Relaxed structures: amorphous Ge30Se61Te9

A learned potential made each cell by melting and quenching, and DFT then relaxed it at 0 K.

A cell of the glass, with its volume free (Ge30Se61Te9), relaxed in r2SCAN+rVV10:
100
Lattice="14.5067 0 0 0 14.5067 0 0 0 14.5067" pbc="T T T"
Ge 12.36 2.818 0.009
Se 14.188 9.73 0.304
Ge 10.281 0.465 0.397
Se 7.926 0.454 0.481
Se 11.08 12.705 0.59
Se 7.648 10.436 0.723
Se 14.031 14.068 0.72
Ge 8.72 6.1 1.23
Se 6.177 5.868 1.338
Te 3.618 8.607 1.268
Se 3.06 0.772 1.47
Ge 0.794 1.432 1.487
Ge 3.013 12.858 1.637
Ge 9.505 11.443 1.83
Se 11.487 1.799 1.976
Se 12.668 5.592 2.006
Ge 1.348 9.693 2.051
Se 5.245 12.605 2.141
Se 11.009 9.682 2.333
Se 2.703 4.847 2.467
Se 8.904 4.451 3.015
Se 1.473 11.827 3.156
Te 9.173 8.222 3.365
Se 6.236 1.583 3.62
Se 0.344 8.172 3.603
Se 8.266 12.415 3.569
Se 0.069 2.097 3.656
Ge 11.024 5.095 3.719
Se 12.232 13.22 3.768
Ge 2.188 6.71 3.936
Te 4.255 8.335 3.935
Ge 4.613 14.172 4.109
Ge 1.868 3.575 4.293
Ge 10.1 13.196 4.84
Se 10.923 7.22 4.88
Se 11.938 3.548 5.25
Ge 7.238 0.79 5.543
Se 5.268 5.354 5.597
Se 3.076 2.005 5.661
Se 1.221 5.382 5.68
Se 13.27 14.02 5.74
Se 9.614 0.782 5.814
Se 6.194 13.25 5.904
Se 10.412 11.436 6.435
Ge 4.722 3.351 6.735
Se 3.046 11.703 6.651
Te 6.47 9.332 6.835
Se 8.898 5.584 7.029
Ge 10.917 4.444 7.236
Ge 12.355 12.441 7.295
Se 2.712 7.884 7.424
Se 6.66 2.156 7.507
Se 12.899 5.727 7.696
Ge 4.499 6.294 7.674
Ge 4.073 9.838 7.721
Se 13.906 10.703 7.833
Ge 1.293 12.052 8.187
Se 0.82 14.38 8.389
Se 3.834 4.29 8.76
Se 10.31 2.884 8.872
Ge 8.173 4.14 8.888
Te 6.47 7.495 8.888
Se 7.445 12.51 8.868
Se 11.548 13.569 9.213
Se 10.18 9.789 9.295
Se 4.504 0.311 9.363
Se 0.619 3.261 9.798
Ge 12.752 6.195 9.97
Se 4.407 10.226 10.061
Ge 13.627 14.259 10.083
Ge 8.536 11.1 10.399
Se 13.31 8.421 10.532
Ge 6.481 14.004 10.474
Te 2.187 11.37 10.629
Se 13.339 1.988 10.769
Se 10.548 6.097 10.873
Se 8.094 1.155 11.014
Ge 11.006 8.447 11.096
Se 0.019 5.036 11.17
Ge 3.496 13.765 11.211
Te 3.286 5.843 11.646
Se 7.31 9.446 11.644
Se 13.94 12.551 11.774
Se 5.768 6.256 11.96
Se 2.021 0.803 12.23
Se 9.39 12.341 12.223
Se 5.434 13.1 12.417
Te 2.2 8.226 12.476
Se 11.187 1.43 12.917
Ge 7.456 1.954 13.186
Ge 8.855 10.255 13.237
Se 8.569 4.056 13.337
Se 10.833 8.96 13.411
Ge 0.913 13.561 13.387
Se 5.213 2.675 13.518
Ge 6.314 4.789 13.779
Se 2.553 11.927 13.984
Te 0.131 7.345 14.145
Se 0.239 3.082 14.362
Se 11.627 5.093 14.479

A cell of the glass, with its volume free (Ge30Se61Te9), relaxed in r2SCAN+rVV10:
100
Lattice="14.8361 0 0 0 14.8361 0 0 0 14.8361" pbc="T T T"
Se 5.963 8.594 0.024
Se 5.101 13.135 0.235
Se 7.958 5.186 0.314
Ge 7.112 14.419 0.321
Te 10.59 0.33 0.486
Se 9.616 8.769 0.618
Se 1.435 10.811 1.114
Ge 13.918 10.854 1.258
Ge 6.434 6.646 1.353
Se 12.779 7.194 1.513
Se 4.38 5.458 1.624
Se 13.544 13.274 1.659
Te 7.486 3.126 1.816
Se 1.768 0.462 2.537
Te 13.488 2.85 2.721
Se 7.309 14.802 2.699
Te 10.647 3.26 2.828
Ge 9.684 14.688 2.861
Se 3.769 8.854 3.102
Se 12.947 10.07 3.273
Ge 0.535 13.453 3.318
Te 0.796 6.256 3.411
Se 7.45 7.314 3.387
Se 6.357 11.347 3.41
Se 1.809 11.421 3.35
Ge 3.398 6.545 3.508
Ge 12.421 12.376 3.7
Se 10.085 12.452 3.673
Ge 5.965 9.046 3.942
Se 3.321 3.247 4.034
Se 10.298 1.402 4.515
Ge 2.897 1.008 4.566
Se 11.583 6.977 4.964
Se 5.002 0.123 5.149
Se 13.892 13.518 5.21
Te 14.19 2.602 5.323
Se 6.885 3.394 5.438
Se 4.252 6.348 5.719
Ge 5.845 11.491 5.734
Te 0.316 5.2 5.848
Ge 4.623 4.01 5.865
Se 6.101 9.212 6.3
Se 3.534 11.774 6.334
Se 1.659 0.402 6.503
Se 0.184 8.602 6.458
Ge 12.712 8.122 6.716
Se 7.444 12.995 6.656
Ge 10.644 5.922 6.899
Se 11.481 10.167 6.871
Ge 3.717 14.049 6.929
Se 10.38 3.573 7.033
Ge 8.098 4.207 7.305
Se 8.396 6.574 7.261
Se 3.728 3.253 7.941
Se 12.264 0.077 8.164
Se 12.219 6.642 8.512
Se 8.157 9.816 8.721
Se 5.505 6.634 8.846
Ge 0.576 9.099 8.751
Se 2.928 9.383 8.776
Ge 7.545 12.124 8.864
Ge 12.108 10.908 9.018
Se 4.596 14.503 9.105
Se 1.581 5.813 9.281
Se 7.427 3.375 9.406
Ge 5.274 4.348 9.409
Se 14.44 11.123 9.534
Ge 11.298 13.167 9.503
Ge 3.406 7.269 9.775
Te 5.169 12.176 9.893
Se 0.769 0.97 10.212
Se 9.023 13.462 10.164
Ge 13.24 0.623 10.265
Se 0.11 7.342 10.298
Ge 8.989 9.548 10.899
Se 11.37 9.683 10.934
Se 12.164 2.609 10.962
Se 4.444 3.822 11.524
Se 12.44 13.627 11.554
Se 6.136 0.155 11.945
Se 8.514 7.412 11.866
Se 3.803 7.695 12.053
Se 0.463 4.184 12.358
Se 2.383 13.084 12.412
Ge 1.329 0.373 12.481
Se 7.868 10.889 12.521
Se 12.316 6.949 12.766
Ge 13.497 2.712 12.907
Ge 4.636 5.696 13.065
Ge 4.27 14.374 13.215
Se 3.01 1.535 13.678
Ge 8.011 8.833 13.707
Se 14.171 0.591 13.79
Te 6.763 1.868 13.995
Se 12.898 10.482 14.023
Se 0.761 5.145 14.483
Se 9.116 13.28 14.456
Se 12.096 3.653 14.571
Ge 13.298 5.731 14.56
Ge 11.777 8.42 14.555

A cell of the glass, with its volume free (Ge30Se61Te9), relaxed in r2SCAN+rVV10:
100
Lattice="14.6811 0 0 0 14.6811 0 0 0 14.6811" pbc="T T T"
Te 0.469 4.077 0.157
Se 14.471 13.579 0.231
Ge 11.517 2.336 0.316
Ge 5.384 2.803 0.323
Ge 6.786 6.028 0.586
Ge 13.303 9.281 0.55
Ge 10.155 7.402 0.754
Se 6.363 8.306 0.837
Se 3.051 13.111 0.794
Se 10.491 12.822 0.976
Se 12.519 7.012 1.254
Se 6.759 11.987 1.319
Ge 3.51 0.685 1.426
Se 9.782 9.614 1.476
Se 5.094 4.777 1.595
Se 13.35 2.692 1.671
Se 8.988 5.53 1.715
Ge 12.757 12.799 1.698
Se 9.663 1.943 1.837
Se 5.787 1.094 1.919
Te 3.111 10.298 2.34
Ge 10.353 14.512 2.642
Te 13.397 10.557 2.811
Se 1.828 1.401 3.007
Ge 5.279 11.547 3.132
Ge 5.887 8.157 3.211
Se 3.541 8.02 3.487
Se 12.541 14.298 3.538
Ge 8.925 6.287 4.184
Se 8.72 13.727 4.157
Se 6.688 10.087 4.312
Se 5.231 13.627 4.256
Te 0.66 5.963 4.411
Se 10.093 8.312 4.392
Se 6.595 6.351 4.544
Te 1.038 12.892 4.734
Te 12.533 5.081 4.786
Se 3.036 1.739 4.992
Se 9.827 4.5 5.234
Ge 3.209 14.057 5.449
Te 2.267 10.582 5.563
Se 7.188 2.318 5.719
Se 13.77 8.73 5.708
Ge 11.842 7.347 5.815
Ge 8.921 0.669 5.854
Se 11.155 1.516 5.886
Se 10.53 11.019 6.355
Se 3.775 4.878 6.491
Ge 1.38 5.098 6.726
Te 12.98 10.828 7.071
Te 0.389 2.714 7.263
Se 7.493 9.339 7.371
Se 3.929 13.717 7.684
Ge 9.793 9.419 7.95
Se 10.937 7.337 8.027
Se 1.42 10.6 8.026
Se 8.237 14.461 7.961
Ge 7.527 2.063 8.069
Se 0.024 14.027 8.062
Ge 11.239 2.1 8.207
Se 4.163 8.482 8.193
Se 7.035 5.665 8.275
Se 0.713 6.62 8.456
Ge 4.919 4.606 8.574
Ge 2.004 12.825 8.699
Se 13.107 3.484 8.766
Ge 6.363 7.863 8.83
Se 9.343 3.358 8.959
Se 5.496 2.369 9.244
Se 11.322 0.081 9.444
Ge 2.715 7.163 9.567
Se 6.173 11.726 9.628
Se 10.017 10.443 10.081
Ge 13.589 14.57 10.067
Se 3.783 5.278 10.541
Ge 7.789 10.423 10.866
Se 2.449 12.954 11.016
Se 6.87 8.238 11.134
Se 1.982 8.783 11.14
Ge 4.719 12.281 11.415
Se 13.222 12.664 11.432
Se 14.601 1.302 11.715
Se 13.489 6.786 12.109
Se 5.762 14.013 12.726
Ge 0.999 7.431 12.819
Se 7.009 5.296 13.014
Se 8.369 11.451 12.954
Ge 13.344 14.433 13.029
Se 9.671 7.587 13.137
Se 4.491 10.635 13.125
Se 11.187 0.651 13.342
Se 12.246 10.411 13.421
Se 2.349 5.713 13.484
Se 7.249 3.034 13.557
Se 11.123 4.29 13.616
Ge 9.938 9.877 13.783
Ge 13.144 5.439 13.993
Se 3.289 2.057 14.154
Ge 5.115 12.516 14.424
Se 0.872 9.027 14.635

A cell of the glass, with its volume free (Ge30Se61Te9), relaxed in r2SCAN+rVV10:
100
Lattice="14.5285 0 0 0 14.5285 0 0 0 14.5285" pbc="T T T"
Se 13.244 1.392 0.232
Te 10.988 2.579 0.228
Ge 1.939 4.728 0.194
Se 0.808 13.309 0.217
Se 6.098 14.291 0.174
Ge 5.17 3.32 0.416
Se 1.643 7.032 0.715
Te 6.756 11.082 0.814
Te 3.957 1.074 0.866
Se 8.714 7.434 0.885
Se 2.976 10.312 0.868
Ge 6.592 8.49 0.952
Se 11.66 4.726 1.406
Se 10.262 11.154 1.515
Se 1.773 3.165 1.799
Ge 9.624 9.02 2.392
Se 5.652 4.543 2.466
Ge 0.069 12.952 2.471
Se 5.259 7.661 2.749
Se 11.785 8.131 2.826
Se 12.445 13.915 2.79
Ge 3.811 9.495 2.942
Se 14.078 10.699 2.954
Ge 11.887 11.629 3.197
Ge 6.945 11.139 3.44
Se 8.34 2.035 3.823
Se 1.841 13.853 3.786
Se 2.039 8.473 4.165
Ge 6.196 3.04 4.266
Se 8.268 9.285 4.294
Se 4.674 11.236 4.257
Se 13.736 5.743 4.392
Se 4.346 1.539 4.5
Se 11.827 2.401 4.597
Ge 11.609 6.74 4.72
Se 7.307 12.975 4.91
Se 3.073 5.193 4.995
Se 9.506 5.65 4.962
Te 9.758 13.641 5.098
Ge 9.748 3.282 5.297
Se 11.063 11.498 5.427
Ge 13.263 3.897 5.746
Ge 3.366 7.362 5.904
Se 0.622 2.535 5.957
Ge 1.428 13.006 5.969
Se 5.607 8.134 6.1
Se 6.455 4.412 6.206
Se 11.853 8.255 6.532
Te 1.401 10.414 6.466
Se 13.849 13.85 6.75
Ge 4.293 1.209 6.856
Ge 2.081 4.171 6.876
Se 3.241 13.681 7.392
Se 9.615 2.566 7.563
Se 6.44 0.651 7.697
Ge 7.279 2.854 7.84
Se 12.62 4.431 7.992
Se 8.167 9.765 8.035
Se 0.911 5.826 8.15
Se 2.655 7.43 8.168
Se 3.484 2.941 8.323
Ge 11.743 6.683 8.265
Ge 5.913 8.995 8.302
Ge 13.786 12.392 8.608
Se 9.573 6.032 8.948
Se 4.362 10.66 8.918
Se 1.055 10.961 8.963
Se 10.742 13.746 9.022
Se 11.609 11.562 9.053
Ge 8.524 8.055 9.633
Ge 0.209 1.596 9.728
Se 6.842 4.043 9.856
Se 6.279 7.325 9.935
Se 13.006 7.805 9.929
Se 14.261 13.718 10.576
Se 8.787 0.82 10.942
Se 12.381 2.225 11.003
Ge 11.945 14.329 11.044
Ge 4.374 10.544 11.323
Te 7.561 12.666 11.285
Se 4.947 1.313 11.372
Ge 7.092 2.304 11.479
Se 9.568 9.029 11.539
Ge 11.411 7.572 11.684
Se 1.534 1.808 11.858
Se 2.627 8.947 11.854
Se 10.829 5.297 12.104
Se 3.503 12.615 12.096
Se 6.564 10.333 12.158
Ge 5.547 13.823 12.427
Ge 14.042 2.417 12.8
Se 14.427 4.798 12.968
Te 11.283 12.973 13.188
Se 3.831 4.535 13.353
Te 13.67 11.734 13.621
Se 5.454 7.543 13.652
Se 12.584 8.072 13.691
Te 7.476 3.529 13.772
Ge 12.326 5.712 13.895
Ge 3.259 8.353 14.073

A cell of the glass, with its volume free (Ge30Se61Te9), relaxed in r2SCAN+rVV10:
100
Lattice="14.5573 0 0 0 14.5573 0 0 0 14.5573" pbc="T T T"
Te 10.934 3.691 0.002
Ge 2.283 9.521 0.004
Se 11.225 14.192 0.131
Ge 8.985 8.683 0.216
Se 6.858 13.29 0.219
Ge 2.028 12.878 0.323
Se 10.093 10.792 0.622
Se 14.203 2.466 0.922
Ge 13.179 13.104 0.851
Se 3.878 8.285 1.257
Se 13.085 10.756 1.346
Se 7.545 2.023 1.546
Se 2.924 0.052 1.63
Se 0.882 5.608 1.806
Te 1.062 10.888 1.973
Se 4.124 3.456 2.239
Se 8.549 7.454 2.201
Se 12.411 7.629 2.157
Ge 0.811 0.975 2.343
Ge 7.447 14.32 2.27
Se 6.824 10.668 2.766
Ge 9.125 11.264 2.783
Se 13.941 13.775 3.029
Ge 13.471 5.712 3.119
Ge 2.122 4.212 3.284
Se 9.473 13.53 3.291
Te 11.837 3.711 3.482
Ge 10.468 7.992 3.514
Se 5.851 14.285 3.999
Se 7.062 5.169 4.186
Se 1.122 2.301 4.294
Ge 4.943 4.147 4.371
Se 10.404 10.181 4.45
Se 3.816 11.076 4.619
Ge 6.012 11.993 4.567
Se 3.068 5.421 5.095
Se 9.224 2.173 5.34
Se 13.937 6.181 5.408
Ge 11.754 5.211 5.576
Se 10.084 6.89 5.577
Te 0.045 9.677 5.78
Se 5.473 2.509 5.992
Ge 7.513 3.706 6.018
Se 12.721 0.93 6.215
Se 11.717 13.376 6.349
Se 5.974 8.21 6.351
Se 0.655 12.092 6.503
Se 7.21 11.84 6.6
Ge 3.022 12.1 6.619
Se 3.447 14.433 6.607
Se 1.912 8.361 6.82
Ge 10.832 2.08 7.101
Se 11.345 4.311 7.727
Te 5.453 6.181 7.781
Ge 5.978 10.158 7.783
Se 7.683 4.966 8.055
Se 3.875 11.002 8.549
Se 13.232 7.175 8.676
Se 11.551 10.183 8.676
Ge 11.243 13.499 8.689
Ge 3.841 0.457 8.924
Se 14.381 3.331 8.943
Ge 0.753 8.301 8.892
Se 10.151 1.021 9.097
Se 3.71 2.898 9.063
Se 9.801 11.688 9.149
Te 8.353 7.816 9.605
Se 5.837 14.284 9.807
Se 0.802 10.404 9.873
Ge 14.206 5.433 10.021
Se 6.781 9.821 9.969
Se 1.798 0.059 10.118
Se 1.926 6.354 10.082
Se 13.107 13.324 10.134
Ge 1.693 2.431 10.222
Ge 13.058 10.948 10.461
Se 9.919 4.392 10.681
Ge 6.123 2.048 10.911
Te 10.413 8.656 11.248
Se 12.79 1.765 11.794
Se 6.445 5.053 11.761
Se 4.28 8.217 11.918
Ge 11.731 3.887 12.077
Se 13.277 5.707 12.161
Se 8.353 1.453 12.268
Se 1.294 3.131 12.466
Ge 2.454 6.754 12.481
Se 12.623 10.311 12.592
Ge 8.534 4.084 12.694
Se 4.795 1.621 13.078
Se 3.114 4.496 13.126
Te 3.492 11.441 13.29
Se 10.089 7.205 13.359
Se 0.723 8.143 13.401
Se 0.132 13.528 13.638
Se 7.043 9.667 13.805
Ge 6.83 1 14.025
Ge 5.419 7.962 13.997
Ge 12.422 1.612 14.146
Te 5.946 5.437 14.215

A cell of the glass, with its volume free (Ge30Se61Te9), relaxed in r2SCAN+rVV10:
100
Lattice="14.6263 0 0 0 14.6263 0 0 0 14.6263" pbc="T T T"
Se 5.22 12.928 0.182
Se 3.727 4.732 0.384
Se 0.303 6.853 0.537
Ge 6.2 8.932 0.523
Ge 14.138 4.56 0.646
Se 8.062 10.438 0.566
Se 11.858 4.27 0.964
Se 1.249 10.001 1.116
Se 0.405 12.113 1.644
Se 5.896 1.236 2.145
Se 0.579 3.392 2.422
Ge 2.632 4.585 2.501
Ge 5.444 13.552 2.454
Se 10.322 1.073 2.641
Ge 12.412 2.511 2.73
Se 5.496 9.273 2.778
Ge 7.51 10.531 2.877
Se 7.992 3.992 2.979
Se 9.445 7.452 2.994
Ge 0.727 8.481 2.98
Te 2.821 7.011 3.485
Se 3.414 12.896 3.458
Se 7.329 12.769 3.693
Se 13.356 7.435 3.906
Ge 9.671 2.687 4.145
Se 3.869 3.392 4.213
Ge 8.09 5.965 4.199
Te 9.37 9.567 4.42
Se 1.147 0.955 4.607
Se 0.846 10.192 4.721
Se 11.553 3.87 4.797
Se 6.002 6.786 4.985
Se 13.691 12.762 5.021
Te 13.398 0.608 5.555
Ge 2.075 2.837 5.674
Se 0.477 4.621 5.696
Ge 4.159 12.709 5.708
Ge 13.919 8.77 5.791
Se 8.638 1.59 6.017
Te 5.49 10.463 6.02
Se 5.401 14.619 6.391
Se 9.078 5.683 6.493
Se 3.388 9.119 6.571
Se 11.985 9.819 6.733
Te 9.04 12.363 6.912
Ge 6.693 6.092 7.141
Ge 12.849 12.022 7.122
Se 2.294 12.913 7.145
Ge 8.488 3.445 7.42
Se 11.149 13.668 7.516
Ge 0.889 5.61 7.787
Se 0.239 7.901 7.837
Ge 3.571 0.154 7.908
Se 2.753 2.396 7.909
Se 6.25 3.921 8.019
Se 3.304 5.68 8.451
Ge 4.046 8.012 8.56
Se 6.428 7.825 8.728
Te 13.581 2.158 8.829
Se 8.808 11.024 9.036
Se 10.126 3.16 9.107
Se 14.112 11.599 9.098
Se 10.811 7.14 9.167
Se 5.249 12.137 9.582
Se 8.144 0.332 9.827
Te 14.099 4.641 9.783
Se 0.607 0.639 10.107
Ge 7.49 12.692 10.139
Ge 10.006 5.198 10.314
Se 3.101 9.202 10.382
Te 4.098 14.231 10.403
Ge 13.892 13.371 10.7
Se 11.612 13.973 10.907
Ge 2.486 5.595 11.046
Se 7.823 5.441 11.183
Se 3.311 3.242 11.372
Ge 11.581 7.417 11.408
Se 6.818 9.32 11.605
Se 4.7 6.095 11.982
Ge 4.638 8.424 12.017
Se 13.516 8.594 12.057
Ge 7.999 0.305 12.241
Se 11.491 5.148 12.171
Se 0.42 12.174 12.435
Ge 8.013 7.454 12.474
Se 7.773 12.597 12.5
Se 10.02 8.725 12.642
Se 6.207 1.777 12.822
Se 0.252 3.637 13.216
Ge 11.449 14.248 13.264
Se 9.713 1.186 13.608
Ge 2.546 3.166 13.604
Se 4.123 9.415 14.093
Se 11.43 12.051 14.235
Se 13.398 0.429 14.377
Se 2.737 0.93 14.361
Te 12.782 7.993 14.438
Ge 13.729 12.69 14.359
Ge 5.088 0.67 14.603
Se 7.085 6.79 14.562
